Relaxed crystal structures

CaNiVO(PO4)2 (Pnma), relaxed in r2SCAN+U:
{"group": "Pnma", "cell": {"a": 14.109, "b": 6.402, "c": 7.348}, "sites": [["Ca", "4c", 0.219, 0.25, 0.1212], ["Ni", "4a", 0, 0, 0], ["V", "4c", 0.1179, 0.25, 0.656], ["P", "4c", 0.3095, 0.25, 0.6173], ["P", "4c", 0.4366, 0.25, 0.1465], ["O", "4c", 0.0132, 0.25, 0.4969], ["O", "4c", 0.0631, 0.25, 0.8581], ["O", "4c", 0.2322, 0.25, 0.4655], ["O", "4c", 0.2461, 0.25, 0.7906], ["O", "4c", 0.4835, 0.25, 0.3342], ["O", "8d", 0.1302, 0.5519, 0.1115], ["O", "8d", 0.1308, 0.5608, 0.6299]]}
